Relaxed surfaces of Zn2VO4 (Imma)

Miller indices refer to the conventional cell with roughly a = 5.9 Å, b = 5.9 Å, c = 8.5 Å. A slab's termination, or an adsorbate's site, needn't be the most stable one. Unless it was free, the lattice is the bulk crystal's, which may come from another functional.

A (001) slab (48 O, 12 V and 24 Zn atoms), relaxed in r2SCAN:
84
Lattice="5.9033 0 0 0 11.8815 0 0 0 27.1796" pbc="T T F"
O 2.957 0.065 7.093
O 2.952 2.869 7.098
O 2.948 6.005 7.093
O 2.954 8.81 7.097
V 2.957 1.465 7.975
V 2.948 7.406 7.975
Zn 2.981 4.439 8.309
Zn 2.925 10.379 8.309
O 1.503 1.465 9.059
O 4.417 1.462 9.053
O 1.488 7.403 9.053
O 4.401 7.406 9.059
Zn 0.033 2.933 9.363
O 4.59 4.434 9.382
Zn 0.026 5.939 9.358
Zn 5.872 8.874 9.363
O 1.317 10.375 9.382
Zn 5.879 11.88 9.358
O 1.415 4.441 9.471
O 4.492 10.382 9.47
Zn 2.968 1.472 10.641
Zn 2.941 7.413 10.64
O 0.055 3.031 11.389
O 2.945 3.146 11.428
V 4.473 4.444 11.426
O 2.912 5.748 11.438
O 0.031 5.828 11.4
O 5.851 8.972 11.389
O 2.96 9.087 11.428
V 1.433 10.386 11.425
O 2.994 11.688 11.439
O 5.875 11.769 11.401
V 1.447 4.437 11.474
V 4.459 10.377 11.476
Zn 5.862 1.474 12.58
Zn 0.044 7.414 12.579
O 1.477 4.411 13.3
O 4.429 10.351 13.3
O 4.326 4.472 13.382
O 1.58 10.413 13.382
Zn 2.987 2.958 13.568
Zn 2.952 5.928 13.568
Zn 2.917 8.899 13.568
Zn 2.952 11.87 13.569
O 4.326 1.444 13.754
O 1.477 1.506 13.836
O 1.58 7.385 13.754
O 4.428 7.447 13.836
Zn 5.862 4.443 14.557
Zn 0.045 10.384 14.557
O 0.03 0.089 15.736
O 2.912 0.168 15.698
V 1.447 1.48 15.663
V 4.473 1.472 15.71
O 2.946 2.77 15.708
O 0.054 2.885 15.747
O 5.875 6.03 15.736
O 2.994 6.109 15.698
V 1.433 7.413 15.711
V 4.459 7.421 15.66
O 2.96 8.711 15.709
O 5.85 8.826 15.747
Zn 2.967 4.445 16.495
Zn 2.941 10.385 16.496
O 1.414 1.476 17.665
O 4.492 7.416 17.666
O 4.589 1.483 17.754
Zn 0.032 2.984 17.773
Zn 5.878 5.918 17.779
O 1.316 7.423 17.755
Zn 5.871 8.924 17.774
Zn 0.026 11.859 17.778
O 1.502 4.451 18.076
O 4.416 4.454 18.083
O 1.487 10.395 18.083
O 4.4 10.392 18.077
Zn 2.98 1.478 18.827
Zn 2.924 7.418 18.828
V 2.955 4.451 19.161
V 2.947 10.392 19.161
O 2.949 3.048 20.039
O 2.956 5.852 20.043
O 2.952 8.988 20.039
O 2.947 11.793 20.043

A (001) slab (48 O, 12 V and 24 Zn atoms), relaxed in r2SCAN with the first 28 atoms held:
84
Lattice="5.9033 0 0 0 11.8815 0 0 0 26.0964" pbc="T T F"
O 0 3.122 11.548
O 2.952 3.122 11.487
V 1.476 4.456 11.517
V 4.427 4.456 11.517
O 0 5.789 11.548
O 2.952 5.789 11.487
O 0 9.063 11.548
O 2.952 9.063 11.487
V 1.476 10.397 11.517
V 4.427 10.397 11.517
O 0 11.73 11.548
O 2.952 11.73 11.487
Zn 0 1.485 12.631
Zn 0 7.426 12.631
O 1.542 4.456 13.39
O 4.361 4.456 13.39
O 1.542 10.396 13.39
O 4.361 10.396 13.39
Zn 2.952 0 13.62
Zn 2.952 2.971 13.62
Zn 2.952 5.941 13.62
Zn 2.952 8.911 13.62
O 1.542 1.485 13.851
O 4.361 1.485 13.851
O 1.542 7.426 13.851
O 4.361 7.426 13.851
Zn 0 4.456 14.61
Zn 0 10.397 14.61
O 2.952 0.246 7.316
O 0 0.281 7.28
O 0 2.69 7.283
O 2.952 2.723 7.318
O 0 6.222 7.28
O 2.952 6.187 7.316
O 0 8.631 7.283
O 2.952 8.664 7.318
V 1.473 1.486 7.578
V 4.431 1.486 7.578
V 1.473 7.426 7.578
V 4.431 7.426 7.578
Zn 2.952 4.457 8.204
Zn 2.952 10.397 8.204
O 1.406 1.485 9.336
O 4.498 1.485 9.336
Zn 0 3.067 9.337
Zn 0 5.843 9.335
O 1.406 7.426 9.336
O 4.498 7.426 9.336
Zn 0 9.008 9.337
Zn 0 11.783 9.335
O 1.452 4.455 9.625
O 4.451 4.455 9.625
O 1.452 10.396 9.625
O 4.451 10.396 9.625
Zn 2.952 1.485 10.527
Zn 2.952 7.426 10.527
O 0 0.146 15.713
V 1.468 1.485 15.703
V 4.435 1.485 15.703
O 0 2.825 15.713
O 0 6.087 15.713
V 1.468 7.426 15.703
V 4.435 7.426 15.703
O 0 8.766 15.713
O 2.952 0.206 15.767
O 2.952 2.765 15.766
O 2.952 6.147 15.767
O 2.952 8.705 15.766
O 1.458 1.485 17.647
O 4.445 1.485 17.647
O 1.458 7.426 17.647
O 4.445 7.426 17.647
Zn 2.952 3.134 17.749
Zn 2.952 5.778 17.75
Zn 2.952 9.075 17.749
Zn 2.952 11.719 17.75
Zn 0 3.102 17.786
Zn 0 5.81 17.785
Zn 0 9.043 17.786
Zn 0 11.751 17.785
O 1.466 4.456 18.119
O 4.437 4.456 18.119
O 1.466 10.397 18.119
O 4.437 10.397 18.119

A (110) slab (48 O, 12 V and 24 Zn atoms), relaxed in r2SCAN:
84
Lattice="5.9355 0 0 0.0538 11.871 0 0 0 27.3362" pbc="T T F"
O 4.635 2.012 7.054
O 1.439 4.182 7.182
Zn 2.924 2.871 7.313
O 1.424 1.542 7.355
V 0.135 2.864 7.516
O 4.645 4.515 7.627
Zn 1.518 5.443 8.598
Zn 1.446 0.227 8.683
V 4.503 4.478 9.288
O 3.248 9.007 9.344
Zn 4.421 1.433 9.431
O 3.203 2.995 9.376
O 5.933 3.001 9.393
O 5.73 11.737 9.448
O 5.86 5.952 9.515
Zn 4.578 7.461 9.517
O 5.929 9.043 9.478
O 3.129 5.877 9.557
O 3.109 11.72 9.606
V 4.554 10.163 9.686
Zn 1.646 2.978 10.543
Zn 1.64 8.908 10.497
O 4.439 4.504 11.44
Zn 0.081 5.889 11.544
O 4.438 10.382 11.531
Zn 0.099 11.861 11.531
O 4.349 1.239 11.555
O 1.692 4.625 11.595
V 3.09 5.895 11.599
O 4.394 7.215 11.554
O 1.707 10.543 11.617
V 3.041 11.868 11.572
O 1.607 1.385 11.663
O 1.687 7.344 11.695
Zn 4.452 2.926 12.589
Zn 4.498 8.785 12.705
O 0.233 0.092 13.578
O 2.921 0.054 13.57
O 0.286 6.021 13.636
O 3.011 5.967 13.562
V 1.574 7.371 13.635
V 1.527 1.443 13.703
O 2.816 2.793 13.703
Zn 1.552 4.407 13.67
Zn 1.578 10.342 13.669
O 0.09 2.847 13.776
O 2.869 8.722 13.76
O 0.18 8.76 13.768
Zn 4.539 0.029 14.633
Zn 4.585 5.888 14.749
O 1.415 1.47 15.644
V 5.947 2.918 15.739
O 1.411 4.189 15.744
O 1.495 7.429 15.676
O 1.448 10.141 15.721
O 4.644 1.598 15.785
Zn 3.021 2.924 15.794
O 4.688 7.574 15.783
V 0.114 8.817 15.766
Zn 3.057 8.823 15.808
O 4.653 10.302 15.808
O 4.598 4.31 15.898
Zn 1.456 5.836 16.795
Zn 1.515 11.777 16.841
O 0.046 8.965 17.733
V 4.536 10.522 17.653
Zn 4.46 1.353 17.822
O 3.178 2.861 17.824
O 5.908 2.937 17.782
O 3.105 5.813 17.945
Zn 4.616 7.381 17.907
O 3.361 8.948 17.89
O 3.162 11.642 17.861
V 4.535 4.335 18.05
O 5.834 5.819 17.962
O 5.843 11.677 17.994
Zn 1.585 3.371 18.74
Zn 1.656 8.587 18.655
O 4.393 4.3 19.711
V 2.968 5.95 19.822
Zn 0.177 5.942 20.025
O 1.677 7.272 19.983
O 1.663 4.632 20.155
O 4.402 6.803 20.284
